Relaxed structures from a DFT study of interstitial H at the ⟨100⟩ edge dislocation in W (Im-3m)

They can include metastable forms and reference structures, such as a clean host or a free molecule. Learned potentials proposed many of the starting structures, and made any amorphous part.

The defect in the dipole's cell (HW588), relaxed in PBEsol with the first 382 atoms held:
589
Lattice="33.445 0 0 0.0809 31.2054 2.2307 0 0 8.9226" pbc="T T T"
W 2.45 0.112 2.232
W 5.795 0.27 2.232
W 12.425 0.322 2.232
W 9.115 0.389 2.233
W 30.802 2.045 2.232
W 0.664 2.185 2.232
W 3.999 2.333 2.232
W 14.274 2.309 2.232
W 7.396 2.539 2.232
W 10.779 2.627 2.232
W 25.859 4.076 2.231
W 19.402 4.161 2.232
W 29.096 4.163 2.231
W 16.137 4.323 2.232
W 32.348 4.284 2.231
W 2.171 4.414 2.232
W 12.809 4.541 2.233
W 5.481 4.56 2.232
W 8.957 4.834 2.232
W 21.084 6.326 2.231
W 24.266 6.288 2.231
W 27.449 6.329 2.231
W 17.896 6.437 2.232
W 30.641 6.422 2.231
W 0.392 6.541 2.232
W 14.69 6.59 2.232
W 3.595 6.667 2.232
W 11.393 6.681 2.233
W 6.807 6.814 2.232
W 22.718 8.534 2.231
W 25.854 8.534 2.232
W 19.59 8.608 2.232
W 28.993 8.598 2.231
W 16.487 8.743 2.232
W 32.126 8.707 2.232
W 1.792 8.837 2.232
W 13.454 8.913 2.232
W 4.85 8.987 2.232
W 7.802 9.185 2.233
W 10.563 9.183 2.232
W 21.205 10.814 2.231
W 24.3 10.77 2.231
W 27.401 10.803 2.231
W 18.135 10.932 2.232
W 30.495 10.9 2.231
W 0.12 11.032 2.232
W 15.109 11.109 2.232
W 3.159 11.185 2.232
W 12.132 11.34 2.232
W 6.156 11.366 2.233
W 9.147 11.52 2.232
W 22.769 13.034 2.231
W 25.846 13.027 2.231
W 19.71 13.134 2.232
W 28.918 13.105 2.231
W 31.969 13.237 2.232
W 16.683 13.304 2.232
W 1.557 13.392 2.232
W 13.679 13.516 2.232
W 4.576 13.559 2.232
W 7.603 13.698 2.233
W 10.657 13.694 2.232
W 30.408 15.446 2.232
W 33.437 15.603 2.232
W 15.21 15.702 2.232
W 3.022 15.76 2.233
W 6.063 15.893 2.233
W 9.124 15.944 2.233
W 12.184 15.875 2.233
W 31.872 17.814 2.232
W 1.46 17.969 2.232
W 4.512 18.101 2.233
W 13.72 18.072 2.232
W 7.584 18.179 2.233
W 10.661 18.172 2.233
W 33.31 20.174 2.232
W 2.935 20.306 2.233
W 6.028 20.403 2.233
W 9.13 20.437 2.233
W 12.224 20.392 2.233
W 1.303 22.499 2.233
W 4.436 22.608 2.233
W 7.576 22.673 2.232
W 10.712 22.672 2.233
W 2.789 24.784 2.233
W 5.981 24.877 2.233
W 9.164 24.918 2.233
W 1.082 26.922 2.233
W 4.334 27.044 2.233
W 7.571 27.131 2.233
W 10.794 27.138 2.233
W 2.628 29.161 2.232
W 5.926 29.295 2.233
W 12.462 29.318 2.232
W 9.198 29.371 2.233
W 0.782 0.036 4.463
W 4.119 0.189 4.463
W 14.101 0.205 4.463
W 7.46 0.346 4.463
W 10.766 0.388 4.463
W 32.454 2.115 4.462
W 15.971 2.182 4.463
W 2.324 2.257 4.463
W 5.684 2.424 4.463
W 12.457 2.529 4.462
W 9.075 2.605 4.463
W 21.022 4.102 4.462
W 27.475 4.113 4.462
W 17.77 4.238 4.462
W 30.719 4.221 4.462
W 0.532 4.348 4.462
W 14.488 4.428 4.463
W 3.808 4.481 4.462
W 7.179 4.674 4.463
W 10.594 4.912 4.462
W 22.674 6.297 4.462
W 25.855 6.3 4.462
W 19.489 6.374 4.462
W 29.042 6.37 4.462
W 16.29 6.512 4.463
W 32.237 6.48 4.462
W 1.988 6.603 4.462
W 5.187 6.731 4.463
W 13.061 6.655 4.463
W 8.479 6.904 4.462
W 24.284 8.525 4.462
W 21.151 8.563 4.462
W 27.423 8.559 4.462
W 30.56 8.65 4.462
W 18.032 8.67 4.462
W 0.24 8.77 4.463
W 14.951 8.826 4.463
W 3.329 8.908 4.463
W 11.968 9.009 4.462
W 6.335 9.067 4.464
W 9.197 9.36 4.463
W 22.75 10.782 4.462
W 25.85 10.777 4.462
W 28.95 10.845 4.462
W 19.666 10.865 4.462
W 16.614 11.014 4.463
W 32.033 10.962 4.462
W 1.644 11.107 4.463
W 13.614 11.212 4.463
W 4.661 11.273 4.463
W 7.637 11.475 4.463
W 10.658 11.481 4.463
W 24.307 13.019 4.462
W 21.236 13.073 4.462
W 27.384 13.057 4.462
W 18.192 13.211 4.462
W 30.446 13.166 4.462
W 0.043 13.313 4.463
W 15.179 13.408 4.463
W 3.068 13.475 4.463
W 6.085 13.639 4.463
W 12.176 13.619 4.463
W 9.13 13.722 4.463
W 31.923 15.524 4.463
W 16.715 15.603 4.463
W 1.507 15.683 4.463
W 4.54 15.831 4.463
W 13.7 15.797 4.463
W 7.59 15.933 4.464
W 10.656 15.926 4.463
W 33.387 17.894 4.463
W 2.984 18.04 4.463
W 12.194 18.133 4.463
W 6.046 18.15 4.464
W 9.123 18.187 4.464
W 1.396 20.244 4.463
W 4.48 20.361 4.463
W 7.579 20.429 4.463
W 10.68 20.424 4.464
W 2.869 22.557 4.463
W 6.007 22.647 4.463
W 12.279 22.643 4.463
W 9.146 22.681 4.463
W 1.193 24.726 4.463
W 4.387 24.836 4.464
W 7.574 24.906 4.463
W 10.756 24.91 4.463
W 2.711 26.986 4.463
W 5.955 27.093 4.463
W 9.185 27.148 4.463
W 12.408 27.104 4.463
W 0.975 29.091 4.463
W 4.28 29.231 4.463
W 7.566 29.345 4.463
W 10.829 29.363 4.463
W 32.647 31.17 4.463
W 2.45 0.112 6.693
W 5.795 0.27 6.694
W 12.425 0.322 6.694
W 9.115 0.389 6.694
W 30.802 2.045 6.693
W 0.664 2.185 6.693
W 3.999 2.333 6.693
W 14.274 2.309 6.694
W 7.396 2.539 6.694
W 10.779 2.627 6.694
W 25.859 4.076 6.693
W 19.402 4.161 6.693
W 29.096 4.163 6.693
W 16.137 4.323 6.693
W 32.348 4.284 6.693
W 2.171 4.414 6.693
W 12.809 4.541 6.694
W 5.481 4.56 6.694
W 8.957 4.834 6.694
W 21.084 6.326 6.693
W 24.266 6.288 6.693
W 27.449 6.329 6.693
W 17.896 6.437 6.693
W 30.641 6.422 6.693
W 0.392 6.541 6.693
W 14.69 6.59 6.693
W 3.595 6.667 6.693
W 11.393 6.681 6.694
W 6.807 6.814 6.693
W 22.718 8.534 6.693
W 25.854 8.534 6.693
W 19.59 8.608 6.693
W 28.993 8.598 6.693
W 16.487 8.743 6.693
W 32.126 8.707 6.693
W 1.792 8.837 6.693
W 13.454 8.913 6.693
W 4.85 8.987 6.694
W 7.802 9.185 6.694
W 10.563 9.183 6.694
W 21.205 10.814 6.693
W 24.3 10.77 6.692
W 27.401 10.803 6.693
W 18.135 10.932 6.693
W 30.495 10.9 6.693
W 0.12 11.032 6.693
W 15.109 11.109 6.693
W 3.159 11.185 6.693
W 12.132 11.34 6.693
W 6.156 11.366 6.694
W 9.147 11.52 6.694
W 22.769 13.034 6.693
W 25.846 13.027 6.693
W 19.71 13.134 6.693
W 28.918 13.105 6.693
W 31.969 13.237 6.693
W 16.683 13.304 6.693
W 1.557 13.392 6.693
W 13.679 13.516 6.694
W 4.576 13.559 6.694
W 7.603 13.698 6.694
W 10.657 13.694 6.694
W 30.408 15.446 6.693
W 33.437 15.603 6.694
W 15.21 15.702 6.693
W 3.022 15.76 6.694
W 6.063 15.893 6.694
W 9.124 15.944 6.694
W 12.184 15.875 6.694
W 31.872 17.814 6.693
W 1.46 17.969 6.694
W 4.512 18.101 6.694
W 13.72 18.072 6.694
W 7.584 18.179 6.694
W 10.661 18.172 6.694
W 33.31 20.174 6.694
W 2.935 20.306 6.694
W 6.028 20.403 6.694
W 9.13 20.437 6.694
W 12.224 20.392 6.694
W 1.303 22.499 6.694
W 4.436 22.608 6.694
W 7.576 22.673 6.694
W 10.712 22.672 6.694
W 2.789 24.784 6.694
W 5.981 24.877 6.694
W 9.164 24.918 6.694
W 1.082 26.922 6.694
W 4.334 27.044 6.694
W 7.571 27.131 6.694
W 10.794 27.138 6.694
W 2.628 29.161 6.694
W 5.926 29.295 6.694
W 12.462 29.318 6.694
W 9.198 29.371 6.694
W 0.782 0.036 8.924
W 4.119 0.189 8.924
W 14.101 0.205 8.925
W 7.46 0.346 8.925
W 10.766 0.388 8.925
W 32.454 2.115 8.924
W 15.971 2.182 8.924
W 2.324 2.257 8.924
W 5.684 2.424 8.925
W 12.457 2.529 8.924
W 9.075 2.605 8.925
W 21.022 4.102 8.924
W 27.475 4.113 8.924
W 17.77 4.238 8.924
W 30.719 4.221 8.924
W 0.532 4.348 8.924
W 14.488 4.428 8.925
W 3.808 4.481 8.924
W 7.179 4.674 8.924
W 10.594 4.912 8.924
W 22.674 6.297 8.924
W 25.855 6.3 8.924
W 19.489 6.374 8.924
W 29.042 6.37 8.923
W 16.29 6.512 8.924
W 32.237 6.48 8.924
W 1.988 6.603 8.924
W 5.187 6.731 8.925
W 13.061 6.655 8.925
W 8.479 6.904 8.924
W 24.284 8.525 8.924
W 21.151 8.563 8.924
W 27.423 8.559 8.924
W 30.56 8.65 8.924
W 18.032 8.67 8.924
W 0.24 8.77 8.924
W 14.951 8.826 8.924
W 3.329 8.908 8.924
W 11.968 9.009 8.924
W 6.335 9.067 8.925
W 9.196 9.36 8.925
W 22.75 10.782 8.924
W 25.85 10.777 8.924
W 28.95 10.845 8.924
W 19.666 10.865 8.924
W 16.614 11.014 8.925
W 32.033 10.962 8.924
W 1.644 11.107 8.925
W 13.614 11.212 8.924
W 4.661 11.273 8.925
W 7.637 11.475 8.925
W 10.658 11.481 8.925
W 24.307 13.019 8.924
W 21.236 13.073 8.924
W 27.384 13.057 8.924
W 18.192 13.211 8.924
W 30.446 13.166 8.924
W 0.043 13.313 8.925
W 15.179 13.408 8.924
W 3.068 13.475 8.924
W 6.085 13.639 8.925
W 12.176 13.619 8.925
W 9.13 13.722 8.925
W 31.923 15.524 8.924
W 16.715 15.603 8.924
W 1.507 15.683 8.924
W 4.54 15.831 8.924
W 13.7 15.797 8.924
W 7.59 15.933 8.924
W 10.656 15.926 8.924
W 33.387 17.894 8.923
W 2.984 18.04 8.924
W 12.194 18.133 8.924
W 6.046 18.15 8.924
W 9.123 18.187 8.924
W 1.396 20.244 8.924
W 4.48 20.361 8.924
W 7.579 20.429 8.924
W 10.68 20.424 8.924
W 2.869 22.557 8.924
W 6.007 22.647 8.924
W 12.279 22.643 8.924
W 9.146 22.681 8.924
W 1.193 24.726 8.924
W 4.387 24.836 8.924
W 7.574 24.906 8.924
W 10.756 24.91 8.924
W 2.711 26.986 8.924
W 5.955 27.093 8.924
W 9.185 27.148 8.924
W 12.408 27.104 8.924
W 0.975 29.091 8.924
W 4.28 29.231 8.924
W 7.566 29.345 8.924
W 10.829 29.363 8.924
W 32.647 31.17 8.924
W 15.821 0.065 2.232
W 24.232 1.835 2.231
W 20.968 1.887 2.232
W 27.505 1.913 2.231
W 17.659 2.068 2.232
W 22.636 4.068 2.231
W 21.246 15.331 2.232
W 24.306 15.263 2.231
W 27.367 15.314 2.231
W 18.22 15.503 2.232
W 22.773 17.512 2.232
W 25.827 17.51 2.232
W 28.853 17.648 2.232
W 19.75 17.688 2.232
W 16.746 17.901 2.232
W 24.282 19.687 2.232
W 27.272 19.842 2.231
W 21.293 19.86 2.232
W 30.27 20.021 2.232
W 18.318 20.095 2.232
W 15.293 20.274 2.232
W 22.857 22.013 2.233
W 25.626 22.024 2.231
W 28.58 22.219 2.232
W 19.968 22.291 2.232
W 31.638 22.369 2.232
W 16.939 22.462 2.232
W 13.838 22.598 2.232
W 26.633 24.394 2.23
W 22.035 24.518 2.222
W 29.839 24.54 2.232
W 18.734 24.616 2.233
W 33.039 24.666 2.232
W 15.531 24.769 2.232
W 12.344 24.881 2.233
W 24.527 26.396 2.214
W 27.957 26.648 2.231
W 20.616 26.661 2.234
W 31.261 26.793 2.232
W 17.29 26.884 2.232
W 14.027 27.046 2.232
W 22.653 28.572 2.237
W 26.045 28.678 2.23
W 19.156 28.896 2.231
W 29.435 28.877 2.231
W 32.766 29.022 2.232
W 15.771 29.139 2.233
W 24.316 30.818 2.229
W 21.005 30.884 2.23
W 27.638 30.94 2.231
W 17.609 31.142 2.231
W 30.982 31.096 2.232
H 23.028 24.477 4.076
W 22.601 1.842 4.462
W 25.863 1.863 4.462
W 19.317 1.968 4.462
W 29.151 1.977 4.463
W 24.245 4.058 4.462
W 22.773 15.28 4.462
W 25.839 15.273 4.462
W 19.73 15.408 4.463
W 28.889 15.375 4.462
W 24.299 17.485 4.462
W 21.253 17.587 4.463
W 27.344 17.569 4.462
W 30.361 17.732 4.462
W 18.249 17.797 4.463
W 15.237 17.994 4.463
W 22.773 19.723 4.463
W 25.789 19.736 4.462
W 28.768 19.934 4.462
W 19.812 19.991 4.463
W 31.785 20.1 4.462
W 16.813 20.191 4.463
W 13.762 20.341 4.463
W 24.228 21.854 4.462
W 27.097 22.14 4.461
W 21.441 22.173 4.466
W 30.102 22.298 4.462
W 18.467 22.377 4.464
W 33.19 22.436 4.463
W 15.394 22.536 4.463
W 24.972 24.31 4.47
W 20.345 24.542 4.471
W 28.25 24.476 4.463
W 31.444 24.603 4.463
W 17.136 24.693 4.463
W 13.939 24.833 4.463
W 22.847 26.286 4.464
W 26.264 26.54 4.46
W 29.626 26.727 4.462
W 18.938 26.776 4.463
W 32.899 26.858 4.462
W 15.659 26.968 4.463
W 24.366 28.611 4.461
W 20.963 28.684 4.461
W 27.753 28.787 4.461
W 17.458 29.024 4.462
W 31.107 28.951 4.462
W 14.112 29.238 4.463
W 22.664 30.816 4.461
W 25.973 30.866 4.462
W 19.328 31.001 4.462
W 29.314 31.02 4.462
W 15.821 0.065 6.694
W 24.231 1.835 6.692
W 20.968 1.888 6.693
W 27.504 1.913 6.692
W 17.659 2.068 6.693
W 22.636 4.068 6.693
W 21.246 15.331 6.693
W 24.306 15.263 6.693
W 27.367 15.314 6.693
W 18.22 15.503 6.694
W 22.773 17.513 6.693
W 25.826 17.511 6.693
W 28.853 17.648 6.693
W 19.75 17.689 6.693
W 16.746 17.901 6.694
W 24.281 19.69 6.692
W 27.272 19.842 6.692
W 21.295 19.864 6.695
W 30.27 20.021 6.693
W 18.318 20.095 6.694
W 15.293 20.274 6.694
W 22.859 22.022 6.691
W 25.627 22.025 6.691
W 28.58 22.219 6.693
W 19.967 22.29 6.696
W 31.638 22.369 6.693
W 16.938 22.462 6.694
W 13.837 22.598 6.694
W 26.634 24.394 6.694
W 22.023 24.517 6.723
W 29.839 24.539 6.693
W 18.732 24.615 6.696
W 33.039 24.666 6.693
W 15.531 24.769 6.694
W 12.344 24.881 6.694
W 24.491 26.379 6.696
W 27.957 26.648 6.692
W 20.618 26.665 6.689
W 31.261 26.793 6.693
W 17.291 26.884 6.693
W 14.027 27.046 6.693
W 22.653 28.571 6.686
W 26.04 28.672 6.691
W 19.155 28.897 6.693
W 29.434 28.877 6.693
W 32.766 29.022 6.693
W 15.771 29.139 6.693
W 24.315 30.818 6.692
W 21.005 30.883 6.694
W 27.637 30.939 6.692
W 17.608 31.142 6.693
W 30.982 31.096 6.693
W 22.601 1.842 8.922
W 25.863 1.862 8.923
W 19.317 1.968 8.923
W 29.151 1.977 8.923
W 24.245 4.058 8.923
W 22.774 15.28 8.924
W 25.84 15.274 8.923
W 19.73 15.409 8.924
W 28.889 15.375 8.924
W 24.299 17.486 8.923
W 21.254 17.586 8.924
W 27.343 17.569 8.923
W 30.361 17.732 8.924
W 18.25 17.797 8.924
W 15.237 17.995 8.924
W 22.772 19.727 8.925
W 25.79 19.736 8.923
W 28.768 19.934 8.923
W 19.813 19.991 8.925
W 31.785 20.1 8.924
W 16.813 20.191 8.924
W 13.762 20.341 8.924
W 24.229 21.854 8.924
W 27.094 22.142 8.922
W 21.455 22.191 8.925
W 30.102 22.298 8.924
W 18.474 22.38 8.925
W 33.19 22.437 8.924
W 15.396 22.536 8.925
W 24.958 24.309 8.924
W 20.365 24.55 8.921
W 28.25 24.475 8.924
W 31.443 24.603 8.924
W 17.136 24.695 8.925
W 13.939 24.834 8.924
W 22.861 26.279 8.928
W 26.266 26.534 8.919
W 29.626 26.727 8.923
W 18.938 26.779 8.924
W 32.899 26.858 8.924
W 15.658 26.97 8.925
W 24.358 28.603 8.921
W 20.976 28.672 8.925
W 27.752 28.786 8.922
W 17.458 29.025 8.924
W 31.107 28.951 8.924
W 14.112 29.238 8.924
W 22.664 30.813 8.923
W 25.971 30.864 8.922
W 19.33 31 8.923
W 29.313 31.02 8.923
